Relaxed structures: I41/amd ZrSiO4(100) on I41/a HfGeO4(112)

1 cell of ZrSiO4(100) on 1 of HfGeO4(112), with [001] along [11-1]; the film is strained by +4.3% and +3.7% in the plane and −1.9% along its normal. The learned potential PET-MAD placed the film on the substrate, for up to three pairs of terminations. DFT then relaxed up to 6 Å on each side of the interface, with the rest of the substrate held and the rest of the film rigid, and the same atoms of each slab alone.

The interface (14 Ge, 14 Hf, 104 O, 12 Si and 12 Zr atoms), relaxed in r2SCAN+rVV10:
156
Lattice="6.2493 0 0 0 6.8527 0 0 0 51.84" pbc="T T F"
O 2.695 5.784 6.535
O 4.712 3.279 6.804
O 2.474 1.771 6.977
O 5.192 0.227 7.16
Ge 4.273 1.759 7.526
O 0.428 4.764 7.515
Hf 4.267 5.142 7.58
Hf 1.325 6.735 7.646
Ge 1.375 3.243 7.726
O 0.533 1.866 8.387
O 2.748 3.931 8.551
O 3.033 6.616 8.806
O 4.401 2.028 9.323
O 4.696 4.81 9.683
O 0.507 6.568 9.669
O 0.866 3.599 10.302
Ge 3.097 0.02 10.535
Hf 6.183 1.688 10.462
Hf 3.118 3.423 10.524
Ge 6.217 5.102 10.51
O 2.163 1.508 10.706
O 4.657 0.341 11.296
O 2.57 5.347 11.256
O 4.883 3.101 11.63
O 0.089 5.466 12.241
O 0.308 1.386 12.575
O 2.402 3.226 12.621
O 2.761 0.2 13.167
Hf 4.984 0 13.367
Ge 1.86 1.713 13.367
Ge 4.984 3.426 13.367
Hf 1.86 5.139 13.367
O 4.083 4.939 13.567
O 4.442 1.913 14.114
O 0.287 3.753 14.159
O 0.506 6.526 14.494
O 1.967 2.04 15.106
O 2.187 4.813 15.441
O 4.281 6.652 15.486
O 4.639 3.627 16.033
Ge 0.614 0 16.233
Hf 3.738 1.713 16.233
Hf 0.614 3.426 16.233
Ge 3.738 5.139 16.233
O 5.962 1.513 16.433
O 2.165 0.327 17.025
O 0.071 5.34 16.98
O 2.385 3.099 17.36
O 3.846 5.466 17.971
O 4.065 1.386 18.306
O 6.16 3.226 18.352
O 0.269 0.2 18.898
Hf 2.492 0 19.098
Ge 5.617 1.713 19.098
Ge 2.492 3.426 19.098
Hf 5.617 5.139 19.098
O 1.591 4.939 19.298
O 1.949 1.913 19.845
O 4.044 3.753 19.89
O 4.263 6.526 20.225
O 5.734 2.048 20.833
O 5.947 4.794 21.175
O 1.795 6.651 21.207
O 2.159 3.631 21.797
Ge 1.247 5.141 21.944
Ge 4.346 0.014 21.953
Hf 1.255 1.71 21.973
Hf 4.387 3.424 21.985
O 3.463 1.527 22.145
O 5.9 0.337 22.724
O 3.838 5.368 22.742
O 6.144 3.05 23.131
O 1.306 5.491 23.658
O 1.596 1.277 24.047
O 3.797 3.218 24.128
Hf 6.182 0.039 24.781
O 4.003 0.305 24.756
Ge 0.057 3.475 24.849
Hf 3.067 5.152 24.815
Ge 3.03 1.841 24.933
O 5.355 4.966 25.104
O 1.721 3.6 25.375
O 5.986 1.998 25.867
O 1.338 6.211 26.036
O 3.455 2.006 26.652
O 3.363 5.192 26.867
O 5.465 6.772 27.832
Zr 1.397 5.497 27.935
Zr 5.962 2.062 28.025
O 5.613 4.256 27.981
Si 4.498 5.458 27.99
Si 2.681 2.086 28.061
O 1.604 0.872 28.218
O 1.633 3.326 28.155
O 3.978 2.123 29.081
O 3.355 5.571 29.196
O 0.827 5.601 30.019
O 0.103 2.133 30.075
O 2.387 0.919 31.212
Si 1.296 2.154 31.226
Zr 4.412 2.156 31.22
O 2.38 3.393 31.197
O 4.857 4.333 31.217
Zr 2.812 5.589 31.216
Si 5.935 5.585 31.21
O 4.848 6.828 31.226
O 0.161 2.158 32.42
O 0.819 5.582 32.42
O 3.944 2.157 33.264
O 3.285 5.583 33.265
O 1.718 0.917 34.463
Si 2.802 2.156 34.461
Zr 5.945 2.157 34.462
O 1.722 3.397 34.462
O 5.508 4.341 34.46
Zr 1.284 5.583 34.462
Si 4.427 5.583 34.462
O 5.508 6.824 34.463
O 3.943 2.156 35.659
O 3.285 5.584 35.658
O 0.161 2.157 36.503
O 0.819 5.583 36.503
O 2.384 0.915 37.699
Si 1.302 2.157 37.7
Zr 4.409 2.156 37.7
O 2.384 3.398 37.701
O 4.843 4.343 37.701
Zr 2.82 5.583 37.7
Si 5.927 5.582 37.7
O 4.846 6.824 37.7
O 0.161 2.158 38.897
O 0.819 5.582 38.897
O 3.944 2.157 39.741
O 3.285 5.583 39.741
O 1.74 0.908 40.937
Si 2.815 2.155 40.947
Zr 5.959 2.158 40.934
O 1.741 3.401 40.938
O 5.489 4.336 40.937
Zr 1.271 5.583 40.933
Si 4.414 5.583 40.947
O 5.488 6.83 40.937
O 3.98 2.156 42.141
O 3.247 5.581 42.139
O 0.229 2.155 42.947
O 0.754 5.581 42.949
Zr 4.557 2.154 44.138
Zr 2.67 5.58 44.138
O 2.413 0.927 44.298
Si 1.29 2.155 44.278
O 2.409 3.386 44.299
O 4.82 4.349 44.297
Si 5.94 5.579 44.278
O 4.819 6.808 44.296
O 0.025 2.153 45.303
O 0.954 5.583 45.306

The strained slab of I41/amd ZrSiO4(100) alone (48 O, 12 Si and 12 Zr atoms), relaxed in r2SCAN+rVV10:
72
Lattice="6.2493 0 0 0 6.8527 0 0 0 32" pbc="T T F"
O 4.08 2.157 6.784
O 3.147 5.582 6.784
O 1.691 0.928 7.791
Si 2.812 2.157 7.812
O 1.69 3.384 7.791
O 5.536 4.356 7.791
Si 4.415 5.583 7.811
O 5.536 6.811 7.791
Zr 5.798 2.157 7.939
Zr 1.428 5.583 7.939
O 3.874 2.157 9.136
O 3.354 5.584 9.136
O 0.119 2.157 9.943
O 0.858 5.584 9.943
O 2.361 0.909 11.142
Si 1.288 2.158 11.134
Zr 4.399 2.158 11.149
O 2.361 3.407 11.141
O 4.866 4.335 11.141
Zr 2.829 5.584 11.149
Si 5.939 5.584 11.134
O 4.866 6.833 11.142
O 0.16 2.159 12.34
O 0.818 5.584 12.34
O 3.943 2.158 13.184
O 3.285 5.585 13.184
O 1.717 0.918 14.383
Si 2.801 2.158 14.381
Zr 5.944 2.158 14.382
O 1.721 3.399 14.382
O 5.508 4.343 14.38
Zr 1.283 5.584 14.381
Si 4.426 5.585 14.381
O 5.508 6.826 14.383
O 3.943 2.157 15.578
O 3.284 5.586 15.578
O 0.16 2.159 16.422
O 0.818 5.585 16.422
O 2.383 0.917 17.618
Si 1.301 2.158 17.62
Zr 4.408 2.158 17.619
O 2.383 3.4 17.621
O 4.842 4.345 17.621
Zr 2.819 5.585 17.62
Si 5.926 5.584 17.619
O 4.846 6.825 17.62
O 0.16 2.159 18.816
O 0.818 5.584 18.817
O 3.943 2.158 19.66
O 3.285 5.585 19.661
O 1.74 0.909 20.857
Si 2.815 2.156 20.866
Zr 5.958 2.159 20.854
O 1.74 3.403 20.858
O 5.488 4.337 20.857
Zr 1.27 5.585 20.853
Si 4.413 5.584 20.867
O 5.487 6.832 20.857
O 3.98 2.158 22.06
O 3.246 5.582 22.058
O 0.228 2.157 22.867
O 0.753 5.583 22.868
Zr 4.556 2.156 24.058
Zr 2.669 5.582 24.058
O 2.413 0.929 24.218
Si 1.289 2.156 24.197
O 2.409 3.388 24.218
O 4.819 4.351 24.217
Si 5.939 5.581 24.198
O 4.818 6.809 24.216
O 0.024 2.155 25.223
O 0.953 5.584 25.225
